Relaxed point defects in InLiMg14S15Se (P2/m)

Each is one defect in a periodic cell, named by the atoms that it adds and removes. Nearby atoms may have rearranged, and its site needn't be the most stable one. Unless it was free, the lattice is the bulk crystal's, which may come from another functional.

Se in place of one Li atom (In2LiMg28S30Se3, charge -3), relaxed in r2SCAN:
64
Lattice="6.0348 0 -8.5448 -3.0328 7.4107 -8.5452 3.0328 7.4107 8.5452" pbc="T T T"
S 1.312 7.415 -14.668
Se -0.503 7.416 -12.094
Mg 2.924 7.415 -10.825
Mg -0.022 5.778 -9.981
S 4.551 5.564 -9.631
S 4.549 9.265 -9.633
S 4.374 1.929 -9.529
S 1.427 3.817 -8.631
S 1.49 7.414 -8.622
Mg 2.93 1.941 -7.491
Mg 2.975 5.554 -7.507
Mg 2.976 9.274 -7.507
Mg 2.927 12.887 -7.492
Mg 0.051 3.839 -6.469
S 4.561 7.413 -6.461
Mg 0.05 10.989 -6.469
S 4.537 3.77 -6.446
Mg 0.009 7.412 -6.422
S 4.537 11.06 -6.447
S 1.428 2.084 -5.609
S 1.428 12.743 -5.607
S 1.544 5.609 -5.376
S 1.542 9.219 -5.377
Mg 6.038 1.903 -5.278
Mg 6.032 5.587 -5.337
Mg 6.031 9.241 -5.337
Mg 6.038 12.925 -5.276
Mg 3.057 3.675 -4.331
S -1.47 7.415 -4.261
Li 3.037 7.414 -4.305
Mg 3.058 11.149 -4.332
Se -1.402 3.587 -4.219
Mg 0.381 1.623 -3.328
Mg 0.064 5.57 -3.265
Mg 0.065 9.258 -3.264
Mg 0.382 13.206 -3.33
S 4.789 2.092 -3.197
S 4.53 5.606 -3.235
S 4.531 9.221 -3.233
S 4.788 12.736 -3.197
S 1.543 3.666 -2.163
S 1.517 7.413 -2.151
Mg 6.045 7.412 -2.176
S 1.544 11.163 -2.164
Mg 6.007 3.836 -2.126
Mg 6.007 10.992 -2.126
Mg 3.008 1.641 -1.43
Mg 3.077 5.524 -1.124
Mg 3.075 9.304 -1.124
S 7.406 5.485 -0.981
S 4.46 3.6 -0.084
Mg 0.015 3.663 -0.027
In 0.018 7.415 -0.035
S 4.507 7.416 -0.046
Mg 0.017 11.163 -0.029
In 8.706 7.413 0.471
S 1.525 5.563 1.013
S 1.525 9.265 1.015
S 1.482 1.93 1.227
S 1.477 12.897 1.23
Mg 3.181 7.414 2.16
S 1.587 7.414 4.25
Se 1.631 3.828 4.326
S 4.019 7.411 7.136

Se in place of one Li atom (In2LiMg28S30Se3, charge +2, atomic moments summing to 0.7 μB), loosely relaxed in r2SCAN:
64
Lattice="6.0348 0 -8.5448 -3.0328 7.4107 -8.5452 3.0328 7.4107 8.5452" pbc="T T T"
S 4.499 7.413 -12.821
Mg 3.023 7.411 -10.67
S 4.517 1.854 -9.609
Mg -0.01 5.546 -9.588
S 4.491 5.541 -9.627
S 4.489 9.286 -9.629
S 1.493 7.413 -8.554
S 1.498 3.709 -8.547
S -1.517 5.564 -7.486
Mg 2.99 5.56 -7.449
Mg 2.989 9.266 -7.449
S 4.604 0.004 -6.526
Mg 0.015 3.801 -6.456
S 4.561 7.414 -6.471
Mg 0.022 11.036 -6.451
S 4.523 3.694 -6.425
Mg 0.05 7.415 -6.364
S 4.523 11.131 -6.426
Mg 6.036 1.84 -5.37
S 1.493 5.532 -5.362
S 1.494 9.296 -5.362
Mg 6.033 12.987 -5.369
S 1.587 1.783 -5.322
Mg 5.986 5.59 -5.328
Mg 5.986 9.236 -5.327
S 1.582 13.038 -5.327
Se 3.018 0.012 -4.272
Se -1.517 3.708 -4.276
Se 7.548 3.707 -4.274
Mg 3.015 3.795 -4.276
Li 3.016 7.416 -4.276
Mg 3.015 11.038 -4.277
Mg -0.002 1.84 -3.181
S 4.442 1.78 -3.23
S 4.539 5.529 -3.187
Mg 0.046 5.591 -3.223
Mg 0.046 9.236 -3.224
S 4.537 9.297 -3.189
S 4.449 13.04 -3.225
Mg 5.981 7.415 -2.187
S 1.51 3.695 -2.126
Mg 6.02 3.802 -2.093
S 1.471 7.413 -2.08
Mg 6.013 11.032 -2.098
S 1.51 11.131 -2.125
S 1.427 0.004 -2.025
Mg 3.043 5.56 -1.101
S 7.551 5.565 -1.063
Mg 3.043 9.266 -1.101
Mg 3.022 1.872 -1.039
In 0 0.005 -0.003
Mg -0.001 3.716 -0.003
S 4.533 3.707 -0.006
In -0.001 7.413 -0.002
S 4.54 7.413 0.003
Mg 0 11.113 -0.003
Mg 6.041 5.544 1.038
Mg 6.04 9.284 1.034
S 1.516 1.855 1.06
S 1.542 5.54 1.077
S 1.543 9.285 1.078
Mg 3.011 7.41 2.12
S 1.533 7.413 4.271
Mg 3.034 5.576 5.361

Se in place of one Li atom (In2LiMg28S30Se3, charge -2, atomic moments summing to 0.7 μB), loosely relaxed in r2SCAN:
64
Lattice="6.0348 0 -8.5448 -3.0328 7.4107 -8.5452 3.0328 7.4107 8.5452" pbc="T T T"
S 1.339 7.415 -14.712
Mg 2.94 7.415 -10.809
S -1.936 7.395 -10.045
S 4.549 5.562 -9.632
S 4.549 9.266 -9.632
S 4.414 1.903 -9.545
S 1.449 3.796 -8.624
S 1.485 7.414 -8.619
Mg 2.939 1.928 -7.492
Mg 2.988 5.557 -7.497
Mg 2.988 9.271 -7.497
Mg 0.053 3.831 -6.47
S 4.564 7.414 -6.466
Mg 0.053 10.998 -6.47
S 4.539 3.755 -6.449
Mg 0.027 7.413 -6.406
S 4.538 11.073 -6.448
S 1.43 2.074 -5.599
S 1.43 12.758 -5.591
S 1.539 5.601 -5.379
S 1.538 9.226 -5.38
Mg 6.03 1.895 -5.28
Mg 6.022 5.587 -5.343
Mg 6.022 9.241 -5.343
Mg 6.028 12.933 -5.277
Mg 3.054 3.68 -4.33
S -1.481 7.414 -4.271
Li 3.037 7.414 -4.304
Mg 3.053 11.144 -4.329
Se -1.425 3.615 -4.235
Mg 0.283 1.703 -3.336
Mg 0.064 5.58 -3.265
Mg 0.064 9.247 -3.264
Mg 0.28 13.122 -3.336
S 4.763 2.067 -3.192
S 4.535 5.597 -3.231
S 4.536 9.232 -3.23
S 4.756 12.765 -3.192
S 1.537 3.66 -2.161
Mg 6.026 7.413 -2.187
S 1.537 11.165 -2.162
Mg 6.009 3.822 -2.133
S 1.513 7.413 -2.145
Mg 6.008 11.009 -2.135
Mg 3.061 1.744 -1.327
Mg 3.063 13.079 -1.323
Mg 3.073 5.537 -1.127
Mg 3.072 9.29 -1.127
S 7.442 5.512 -0.995
S 4.481 3.622 -0.077
Mg 0.015 3.685 -0.024
In 0.019 7.414 -0.034
S 4.517 7.414 -0.045
Mg 0.014 11.143 -0.024
In 8.758 7.415 0.411
S 1.527 5.563 1.016
S 1.526 9.265 1.016
Mg 5.97 5.489 1.057
S 1.481 1.906 1.191
S 1.478 12.919 1.197
Mg 3.168 7.415 2.154
Se 1.608 3.802 4.307
S 1.589 7.414 4.259
Se 5.466 7.432 5.046

Se in place of one Mg atom (In2Li2Mg27S30Se3, charge +2), relaxed in r2SCAN:
64
Lattice="6.0348 0 -8.5448 -3.0328 7.4107 -8.5452 3.0328 7.4107 8.5452" pbc="T T T"
Mg 2.953 7.397 -10.735
S 4.505 5.561 -9.626
S 4.492 9.298 -9.648
Mg 6.018 3.704 -8.578
S 1.493 7.426 -8.552
In 6.012 7.424 -8.566
S 1.479 11.115 -8.503
Mg 2.976 5.547 -7.473
S -1.503 9.254 -7.498
Mg 3.014 9.256 -7.508
S 4.513 7.436 -6.463
Mg 0.119 3.704 -6.391
S 4.533 3.705 -6.437
Mg -0.015 7.338 -6.42
S 4.484 11.115 -6.438
Se 0.097 11.116 -6.28
Mg 5.946 1.781 -5.369
S 1.517 5.584 -5.362
Mg 5.946 5.628 -5.369
S 1.401 9.386 -5.381
S 1.4 12.843 -5.382
Mg 5.982 9.24 -5.333
Mg 5.982 12.991 -5.333
Mg 3.012 3.705 -4.291
S -1.521 7.428 -4.293
Se 7.541 11.115 -4.287
Li 3.151 0.18 -4.184
Li 3.152 7.227 -4.183
Mg 3.102 11.116 -4.21
S 4.579 1.909 -3.185
S 4.579 5.5 -3.185
Mg 0.04 5.579 -3.243
S 4.499 9.25 -3.22
S 4.498 12.983 -3.221
Mg 0.021 9.193 -3.148
Mg 5.986 7.422 -2.19
S 1.49 11.115 -2.152
Mg 5.921 11.116 -2.172
S 1.516 3.705 -2.133
Mg 5.904 3.705 -2.058
S 1.486 7.414 -2.121
Mg 3.028 1.849 -1.109
S 7.525 5.521 -1.103
Mg 3.028 5.56 -1.109
Mg 3.044 9.271 -1.102
S 7.537 9.257 -1.081
Mg 3.044 12.959 -1.101
S 4.526 7.394 -0.007
In 9.045 7.396 -0.021
Mg 0.005 11.115 0
S 4.523 11.115 -0.021
S 1.528 5.567 1.046
Mg 6.047 5.564 1.038
S 1.501 9.28 1.046
S 1.5 12.952 1.045
Mg 6.009 9.273 1.072
S 7.547 7.384 2.081
Mg 3.018 7.481 2.126
S 4.552 9.235 3.184
Se 1.562 3.705 4.191
S 1.512 7.392 4.252
Mg 3.073 9.241 5.302
Mg 3.053 5.627 5.396
S 4.519 7.406 6.425

Se in place of one Mg atom (In2Li2Mg27S30Se3, charge -2), relaxed in r2SCAN:
64
Lattice="6.0348 0 -8.5448 -3.0328 7.4107 -8.5452 3.0328 7.4107 8.5452" pbc="T T T"
S 1.523 7.379 -14.933
Mg 2.979 5.598 -13.846
S 1.492 5.565 -11.744
S 1.526 9.267 -11.708
Mg 2.913 7.517 -10.754
S -1.471 7.368 -10.664
Mg 0.038 5.563 -9.621
S 4.517 6.032 -9.637
S 4.534 9.334 -9.597
S 4.532 12.874 -9.599
Se 4.763 3.657 -9.408
S 1.506 7.407 -8.526
S 1.522 11.108 -8.516
Mg 6.032 11.106 -8.546
In -2.884 7.354 -8.449
Mg 3.069 1.903 -7.449
Mg 3.064 5.502 -7.444
S -1.428 9.2 -7.421
Mg 3.011 9.248 -7.445
Mg 3.011 12.972 -7.447
Mg 0.162 3.695 -6.353
Mg 0.067 7.445 -6.357
S 4.555 7.429 -6.388
Mg 0.072 11.109 -6.415
S 4.543 11.108 -6.393
S 4.444 3.701 -6.202
Mg 6.003 1.857 -5.367
Mg 6.005 5.539 -5.367
S 1.499 5.588 -5.369
Mg 6.014 9.209 -5.302
S 1.537 9.289 -5.338
S 1.535 12.928 -5.34
Li 3.023 0.018 -4.279
S -1.497 7.416 -4.283
Li 3.024 7.371 -4.277
Se -1.479 11.108 -4.259
Mg 2.998 11.11 -4.289
Mg 3.029 3.695 -4.248
Mg 0.097 1.845 -3.167
S 4.555 5.536 -3.165
Mg 0.095 5.554 -3.172
Mg 0.062 9.214 -3.208
S 4.527 9.244 -3.197
Mg 0.061 13.005 -3.208
S 1.663 3.698 -2.256
Mg 5.76 11.114 -2.265
Mg 5.933 7.285 -2.218
Mg 5.969 3.696 -2.124
S 1.557 7.436 -2.118
S 1.547 11.108 -2.114
Mg 3.018 1.888 -1.069
Mg 3.017 5.507 -1.067
S 7.559 8.731 -1.098
Mg 3.069 9.243 -1.074
S 4.539 7.399 0.018
S 4.475 11.111 0.031
In 0.136 7.441 0.089
S 1.604 5.604 1.122
S 1.539 9.308 1.085
S 1.542 12.903 1.089
Mg 3.096 7.361 2.184
S 4.534 9.217 3.174
Se 1.542 11.108 4.224
S 1.534 7.387 4.258

Se in place of one Mg atom (In2Li2Mg27S30Se3, charge -4), relaxed in r2SCAN:
64
Lattice="6.0348 0 -8.5448 -3.0328 7.4107 -8.5452 3.0328 7.4107 8.5452" pbc="T T T"
S 1.417 7.394 -14.756
Mg 2.981 5.62 -13.879
Se 4.501 3.725 -12.829
Li 0.09 7.344 -12.767
S 1.567 9.294 -11.709
S -1.327 7.364 -10.857
Mg 2.963 7.454 -10.714
S 4.398 5.729 -9.664
S 4.44 12.838 -9.661
Mg -0.007 5.601 -9.61
S 4.546 9.316 -9.574
S 1.401 3.798 -8.531
In 6.035 7.341 -8.535
S 1.523 7.445 -8.53
S 1.543 11.13 -8.512
Mg 6.03 11.165 -8.53
Mg 3.017 5.532 -7.477
Mg 2.997 9.277 -7.436
S -1.245 9.254 -7.262
Mg 3.027 1.839 -7.194
S 4.482 3.711 -6.361
Mg 0.048 3.777 -6.41
S 4.537 7.418 -6.39
Mg 0.107 11.103 -6.39
S 4.522 11.118 -6.413
Mg 0.076 7.421 -6.335
Mg 6.05 1.837 -5.402
Mg 5.996 5.532 -5.389
S 1.511 5.587 -5.358
S 1.5 12.933 -5.353
S 1.587 9.293 -5.292
Mg 5.974 9.252 -5.307
Mg 3.107 3.744 -4.319
Li 3.013 7.425 -4.268
Mg 3.026 11.127 -4.259
S -1.477 7.412 -4.229
Se -1.485 11.135 -4.248
S 4.571 5.573 -3.232
Mg 0.061 9.236 -3.209
S 4.459 9.272 -3.238
S 4.562 12.911 -3.176
Mg 0.079 13.014 -3.158
Mg 0.061 5.544 -3.141
S 1.825 3.866 -2.254
Mg 5.957 7.281 -2.223
Mg 5.961 3.707 -2.124
S 1.516 7.444 -2.119
S 1.512 11.114 -2.106
Mg 5.925 11.121 -2.114
Se -0.339 2.755 -1.186
Mg 3.063 9.287 -1.077
Mg 2.986 1.891 -1.038
Mg 3.052 5.573 -1.024
S 6.773 9.134 -0.901
In 0.06 0.149 -0.019
S 4.44 7.367 0.028
S 1.554 5.599 1.145
Mg 6.074 5.601 1.094
S 1.492 9.282 1.075
S 1.545 12.875 1.131
Mg 3.026 7.363 2.153
S 4.466 9.307 3.143
S 1.53 7.432 4.308
Mg 3.201 9.115 5.177

Se in place of one Mg atom (In2Li2Mg27S30Se3, charge +1, atomic moments summing to 0.7 μB), loosely relaxed in r2SCAN:
64
Lattice="6.0348 0 -8.5448 -3.0328 7.4107 -8.5452 3.0328 7.4107 8.5452" pbc="T T T"
S 1.518 5.557 -11.725
Mg 2.953 7.401 -10.733
S 4.513 5.567 -9.618
S 4.499 9.285 -9.644
Mg 6.022 3.686 -8.571
S 1.494 7.426 -8.546
S 1.478 11.107 -8.507
Mg 2.976 5.549 -7.472
Mg 3.011 9.264 -7.504
S 4.506 7.437 -6.458
Mg 0.106 3.725 -6.4
S 4.532 3.71 -6.435
Mg -0.038 7.342 -6.432
S 4.495 11.109 -6.44
Se 0.09 11.042 -6.265
Mg 5.942 1.772 -5.381
S 1.507 1.894 -5.371
S 1.516 5.602 -5.361
Mg 5.962 5.627 -5.373
S 1.392 9.373 -5.388
Mg 5.98 9.241 -5.334
Mg 5.975 12.997 -5.334
Mg 3.007 3.705 -4.293
S -1.518 7.427 -4.289
S 7.539 7.403 -4.292
Se 7.541 11.12 -4.287
Li 3.071 0.097 -4.23
Li 3.142 7.243 -4.186
Mg 3.066 11.2 -4.24
S 4.562 1.893 -3.196
S 4.578 5.496 -3.189
Mg 0.04 5.581 -3.241
S 4.471 9.263 -3.242
Mg 0.025 9.198 -3.15
Mg 5.978 7.43 -2.199
Mg 5.923 11.093 -2.169
S 1.514 3.709 -2.129
Mg 5.895 3.685 -2.062
S 1.49 7.413 -2.131
S 1.495 11.111 -2.146
Mg 3.013 1.839 -1.105
S 7.526 5.518 -1.115
Mg 3.031 5.555 -1.093
Mg 3.045 9.272 -1.105
S 7.499 9.277 -1.111
Mg 3.042 12.964 -1.104
In 0.005 7.401 -0.003
S 4.526 7.403 -0.021
In 9.017 7.369 -0.039
Mg 0.006 11.11 -0.003
S 4.525 11.118 -0.018
S 1.422 1.731 0.985
S 1.51 9.26 1.05
S 1.531 5.56 1.052
Mg 6.003 5.572 1.11
Mg 6.01 9.27 1.075
S 1.515 12.907 1.055
S 7.538 7.382 2.082
Mg 3.087 7.436 2.17
S 4.651 5.703 3.286
Se 1.569 3.701 4.192
Mg 3.113 5.637 5.325
Mg 3.076 9.24 5.302
S 4.521 7.411 6.423

Se in place of one Mg atom (In2Li2Mg27S30Se3, charge -1, atomic moments summing to 0.7 μB), relaxed in r2SCAN:
64
Lattice="6.0348 0 -8.5448 -3.0328 7.4107 -8.5452 3.0328 7.4107 8.5452" pbc="T T T"
Mg 2.979 5.58 -13.835
Li -0.001 7.401 -12.815
S 1.507 5.558 -11.73
Mg 2.904 7.522 -10.764
S -1.476 7.36 -10.655
Mg 0.046 5.549 -9.624
S 4.539 6.022 -9.601
S 4.528 9.33 -9.6
S 4.528 12.884 -9.601
Se 4.868 3.687 -9.342
S 1.509 3.696 -8.522
S 1.508 7.416 -8.538
S 1.506 11.107 -8.531
Mg 6.03 11.107 -8.547
In -2.88 7.334 -8.445
Mg 3.002 5.598 -7.403
S -1.434 9.193 -7.426
Mg 3.008 9.264 -7.445
Mg 3.009 12.95 -7.445
Mg 0.152 3.697 -6.358
S 4.563 7.438 -6.389
Mg 0.058 7.459 -6.362
Mg 0.074 11.107 -6.415
S 4.552 11.106 -6.392
S 4.562 14.776 -6.39
S 4.433 3.696 -6.331
Mg 6.005 1.853 -5.387
Mg 6.006 5.539 -5.387
S 1.496 5.587 -5.37
Mg 6.014 9.222 -5.29
S 1.536 9.286 -5.337
S 1.536 12.928 -5.338
Mg 3.013 3.696 -4.281
S -1.501 7.413 -4.27
Li 3.031 7.4 -4.27
Se -1.498 11.107 -4.273
Mg 3.003 11.108 -4.284
Se -1.483 3.697 -4.244
S 4.535 1.874 -3.194
S 4.534 5.518 -3.195
Mg 0.114 5.627 -3.229
Mg 0.062 9.229 -3.209
S 4.541 9.248 -3.184
Mg 0.063 12.985 -3.209
S 1.586 3.696 -2.255
Mg 5.934 7.282 -2.221
Mg 5.786 11.11 -2.234
Mg 5.961 3.696 -2.133
S 1.555 7.443 -2.109
S 1.549 11.107 -2.106
Mg 3.002 1.891 -1.072
Mg 3.002 5.501 -1.071
S 7.575 8.775 -1.056
Mg 3.079 9.253 -1.078
S 4.542 7.387 0.007
In 0.148 7.467 0.097
S 1.599 5.611 1.119
Mg 6.034 9.205 1.144
S 1.558 9.322 1.098
S 1.559 12.891 1.099
Mg 3.09 7.345 2.182
S 4.529 9.217 3.175
S 1.533 7.389 4.276
Mg 3.149 9.177 5.313

Se in place of one Mg atom (In2Li2Mg27S30Se3, charge -3, atomic moments summing to 0.6 μB), relaxed in r2SCAN:
64
Lattice="6.0348 0 -8.5448 -3.0328 7.4107 -8.5452 3.0328 7.4107 8.5452" pbc="T T T"
S 1.483 7.414 -14.874
Mg 2.981 5.618 -13.869
Se 4.504 3.718 -12.81
Li 0.079 7.369 -12.784
S 1.571 9.278 -11.712
S -1.378 7.36 -10.769
Mg 2.974 7.442 -10.71
S 4.398 5.697 -9.669
Mg 0.006 5.59 -9.615
S 4.541 9.32 -9.578
S 4.493 12.928 -9.625
S 1.391 3.788 -8.517
In 6.026 7.326 -8.541
S 1.529 7.437 -8.532
S 1.558 11.13 -8.512
Mg 6.031 11.155 -8.533
Mg 3.024 5.526 -7.476
Mg 3.003 9.273 -7.435
S -1.25 9.192 -7.274
Mg 2.989 1.876 -7.218
S 4.483 3.707 -6.358
Mg 0.035 3.775 -6.402
S 4.547 7.416 -6.409
Mg 0.098 11.109 -6.4
S 4.526 11.13 -6.414
Mg 0.104 7.403 -6.318
Mg 6.049 1.85 -5.378
Mg 5.993 5.53 -5.385
S 1.513 5.568 -5.35
S 1.572 9.3 -5.303
Mg 5.969 9.253 -5.309
S 1.512 12.95 -5.348
Mg 3.11 3.729 -4.309
Li 3.007 7.42 -4.269
Mg 3.017 11.127 -4.266
S -1.481 7.409 -4.233
S 7.559 7.43 -4.24
Se -1.48 11.133 -4.244
S 4.574 5.564 -3.223
Mg 0.062 9.231 -3.207
S 4.444 9.272 -3.241
S 4.54 12.934 -3.194
Mg 0.079 13.008 -3.173
Mg 0.068 5.541 -3.137
S 1.831 3.847 -2.235
Mg 5.935 7.299 -2.238
Mg 5.975 3.724 -2.122
S 1.503 7.436 -2.099
S 1.509 11.118 -2.107
Mg 5.885 11.125 -2.124
Se -0.306 2.7 -1.151
Mg 3.048 9.281 -1.075
Mg 3.043 1.891 -1.049
Mg 3.053 5.572 -1.021
S 6.76 9.14 -0.912
In 0.105 0.177 -0.005
S 4.437 7.371 0.026
S 1.552 5.601 1.146
Mg 6.058 5.601 1.093
S 1.492 9.279 1.082
S 1.513 12.932 1.099
Mg 3.026 7.366 2.151
S 4.478 9.292 3.162
Mg 3.17 9.121 5.166

Se in place of one In atom (InLi2Mg28S30Se3, charge +1), relaxed in r2SCAN:
64
Lattice="6.0348 0 -8.5448 -3.0328 7.4107 -8.5452 3.0328 7.4107 8.5452" pbc="T T T"
Se 4.517 3.706 -12.814
S 4.508 7.413 -12.805
Mg 2.95 7.415 -10.716
S -1.576 7.414 -10.585
S 4.597 1.789 -9.605
S 4.496 5.54 -9.611
Mg 0.012 5.555 -9.64
S 4.496 9.287 -9.612
Se 6.028 0.009 -8.542
S 1.501 3.708 -8.548
S 1.483 7.413 -8.544
In 6.033 7.414 -8.547
Mg 2.982 1.863 -7.45
S -1.592 5.619 -7.48
Mg 2.984 5.561 -7.447
Mg 2.983 9.266 -7.448
S 4.557 7.413 -6.461
Mg 0.144 3.643 -6.365
S 4.519 3.705 -6.433
S 4.519 11.121 -6.431
Mg 0.151 11.194 -6.361
Mg 0.045 7.411 -6.348
S 1.491 5.54 -5.364
S 1.487 9.288 -5.366
S 1.534 1.835 -5.336
Mg 5.978 1.827 -5.313
Mg 5.988 5.59 -5.326
Mg 5.988 9.235 -5.325
S 1.538 12.998 -5.333
Mg 5.98 12.999 -5.314
Li 3.003 0.008 -4.256
Mg 3.016 3.711 -4.274
Li 3.016 7.413 -4.274
Mg 3.016 11.116 -4.274
Mg 0.056 1.824 -3.234
S 4.497 1.833 -3.214
S 4.542 5.54 -3.181
Mg 0.045 5.591 -3.22
Mg 0.045 9.234 -3.22
S 4.543 9.287 -3.18
S 4.494 12.999 -3.215
Mg 5.885 3.64 -2.182
Mg 5.987 7.411 -2.2
Mg 5.878 11.195 -2.187
S 1.513 3.705 -2.115
S 1.477 7.412 -2.086
S 1.512 11.121 -2.116
Mg 3.048 1.861 -1.096
Mg 3.048 5.559 -1.099
S 7.623 5.621 -1.063
Mg 3.047 9.266 -1.099
Mg 0 3.725 -0.001
S 4.531 3.708 0
S 4.548 7.414 -0.004
Mg -0.001 11.104 -0.001
S 1.436 1.789 1.059
S 1.535 5.54 1.066
Mg 6.018 5.553 1.092
S 1.534 9.285 1.064
S 7.613 7.414 2.031
Mg 3.082 7.414 2.169
Se 1.516 3.707 4.272
S 1.523 7.413 4.257
Mg 3.087 5.591 5.314

Li in place of one S atom (In2Li3Mg28S29Se2, charge +1), loosely relaxed in r2SCAN:
64
Lattice="6.0348 0 -8.5448 -3.0328 7.4107 -8.5452 3.0328 7.4107 8.5452" pbc="T T T"
Mg 2.941 7.393 -10.748
S 4.479 5.606 -9.684
S 4.483 9.251 -9.681
S 4.502 1.882 -9.633
Mg 5.891 3.804 -8.662
S 1.454 7.394 -8.567
Mg 5.993 11.183 -8.608
In -2.486 8.066 -8.149
Mg 2.989 5.515 -7.508
Mg 2.953 9.26 -7.511
S 4.52 3.675 -6.495
S 4.514 7.399 -6.509
S 4.473 11.087 -6.473
Mg 0.076 3.66 -6.434
Mg 0.213 7.022 -6.43
Li -0.96 9.224 -5.901
S 1.331 9.269 -5.51
S 1.513 1.866 -5.367
Mg 5.946 5.6 -5.367
Mg 5.963 9.229 -5.356
Mg 5.949 12.966 -5.408
S 1.578 5.455 -5.324
Mg 5.593 1.793 -5.22
S -1.539 7.447 -4.441
Li 3.074 7.358 -4.258
S 7.531 7.389 -4.326
Mg 3.04 11.137 -4.293
Li 2.974 0.009 -4.212
Mg 2.989 3.677 -4.248
S 4.511 5.526 -3.242
Mg 0.035 5.551 -3.25
Mg 0.047 9.241 -3.204
S 4.497 9.245 -3.241
S 4.546 12.963 -3.221
S 4.496 1.876 -3.134
Mg 5.956 3.757 -2.152
S 1.45 7.392 -2.154
Mg 6.043 7.373 -2.167
S 1.486 11.098 -2.198
Mg 5.93 11.072 -2.184
S 1.478 3.666 -2.078
S 1.454 0.018 -2.042
Mg 3.048 1.835 -1.161
S 7.471 5.453 -1.167
Mg 3.031 5.552 -1.153
Mg 2.998 12.95 -1.157
Mg 3.037 9.261 -1.141
S 4.45 3.681 -0.015
In -0.011 7.441 -0.036
S 4.49 7.391 -0.04
S 4.515 11.113 -0.04
S 1.489 5.505 1.012
Mg 6.091 5.593 0.986
Mg 5.994 9.228 1.019
S 1.492 9.263 1.013
S 1.536 12.926 1.036
S 7.59 7.404 2.012
Mg 3.304 4.069 2.135
Mg 3.079 7.464 2.159
S 4.624 5.666 3.238
Se 1.477 3.643 4.084
Se 1.506 11.115 4.237
Mg 3.043 9.195 5.324
Mg 3.041 5.63 5.383

Li in place of one S atom (In2Li3Mg28S29Se2, charge +3), loosely relaxed in r2SCAN:
64
Lattice="6.0348 0 -8.5448 -3.0328 7.4107 -8.5452 3.0328 7.4107 8.5452" pbc="T T T"
S 1.547 7.449 -14.883
Mg 3.307 9.218 -14.052
S 4.47 7.442 -12.753
Se 4.464 11.079 -12.735
S 1.53 5.599 -11.711
S -1.47 7.465 -10.66
Mg 3.169 7.195 -10.569
S 4.573 1.863 -9.552
Mg 0.021 5.554 -9.621
S 4.475 9.26 -9.637
S 4.572 5.462 -9.531
Mg -0.058 9.279 -9.478
S 4.567 13.037 -9.547
S 1.526 7.472 -8.645
S 1.53 11.076 -8.613
S 1.513 3.738 -8.52
In -3.01 7.416 -8.539
S -1.508 5.624 -7.47
Mg 2.976 5.588 -7.458
Mg 3.02 9.273 -7.432
Mg 2.995 12.971 -7.411
Mg 0.073 3.727 -6.395
S 4.561 7.377 -6.448
Mg 0.056 7.457 -6.397
Mg 0.105 11.112 -6.396
S 4.533 11.126 -6.416
S 4.505 3.564 -6.194
S 1.433 5.665 -5.419
S 1.494 9.278 -5.362
S 1.46 12.893 -5.372
S 1.521 1.894 -5.32
Mg 6.023 5.6 -5.283
Mg 5.998 9.238 -5.3
Mg 6.005 12.974 -5.305
Li 3.709 1.674 -5.019
Mg 2.845 4.158 -4.294
Li 3.02 7.524 -4.26
Mg 3.025 11.062 -4.264
Se -1.498 3.721 -4.244
Li 2.794 14.255 -4.146
Mg 0.047 1.825 -3.219
Mg 0.035 5.604 -3.208
Mg 0.087 9.246 -3.189
S 4.541 9.281 -3.167
Mg 0.043 12.996 -3.201
S 4.567 5.517 -3.145
S 1.621 3.67 -2.153
Mg 5.994 7.446 -2.162
S 1.472 7.391 -2.058
S 1.513 11.14 -2.097
Mg 5.937 11.11 -2.145
Mg 6.146 3.919 -1.976
Mg 3.045 9.276 -1.083
Mg 3.068 5.573 -1.048
Mg 0.052 3.716 -0.002
S 4.547 7.41 0.033
Mg 0.034 11.118 0.038
In 0.04 7.418 0.05
S 1.569 1.885 1.041
Mg 5.956 9.285 0.96
S 1.518 5.511 1.099
S 1.542 9.281 1.09
Mg 3.072 7.406 2.197
S 1.533 7.406 4.306

Li in place of one S atom (In2Li3Mg28S29Se2, charge -1), loosely relaxed in r2SCAN:
64
Lattice="6.0348 0 -8.5448 -3.0328 7.4107 -8.5452 3.0328 7.4107 8.5452" pbc="T T T"
S 1.409 7.411 -14.795
Mg 2.996 5.594 -13.904
Mg 2.995 9.227 -13.903
Li 0.006 7.411 -12.803
S 1.563 5.517 -11.735
S 1.561 9.306 -11.735
S -1.329 7.411 -10.794
Mg 2.912 7.412 -10.614
S 4.465 1.982 -9.68
S 4.464 12.837 -9.681
S 4.524 5.557 -9.598
S 4.525 9.266 -9.598
S 1.539 11.123 -8.55
S 1.539 3.7 -8.55
Li -0.844 7.413 -8.531
Mg 2.971 5.605 -7.483
Mg 2.971 9.217 -7.483
Mg 3.02 1.861 -7.432
S -1.362 5.449 -7.428
S -1.36 9.375 -7.425
Mg 3.019 12.961 -7.432
Mg 0.128 3.703 -6.402
S 4.553 3.712 -6.438
S 4.537 7.412 -6.406
Mg 0.129 11.121 -6.402
S 4.551 11.111 -6.437
Mg 0.131 7.411 -6.126
S 1.516 1.884 -5.358
S 1.517 12.938 -5.358
S 1.561 5.549 -5.344
Mg 6.01 5.584 -5.33
Mg 6.01 9.238 -5.331
S 1.561 9.274 -5.345
Se -1.48 3.704 -4.284
Mg 3.057 3.711 -4.302
Li 3.072 7.411 -4.257
Se -1.48 11.118 -4.287
Mg 3.057 11.111 -4.3
S -1.496 7.411 -4.23
Mg 0.092 1.799 -3.199
S 4.546 5.548 -3.2
Mg 0.052 5.587 -3.199
Mg 0.051 9.235 -3.2
S 4.547 9.274 -3.201
Mg 0.093 13.023 -3.2
Mg 5.986 3.707 -2.165
Mg 6.011 7.411 -2.195
Mg 5.987 11.114 -2.163
S 1.531 3.742 -2.136
S 1.529 7.411 -2.139
S 1.529 11.079 -2.136
Mg 3.116 2.055 -1.214
Mg 3.116 12.768 -1.214
Mg 3.073 5.586 -1.098
Mg 3.073 9.237 -1.099
Mg 0.028 3.688 0.006
In 0.013 7.411 0.003
S 4.573 7.412 0
In 8.803 7.41 0.015
Mg 0.028 11.133 0.007
S 1.544 5.558 1.051
S 1.544 9.262 1.051
Mg 3.103 7.41 2.179
S 1.545 7.411 4.272
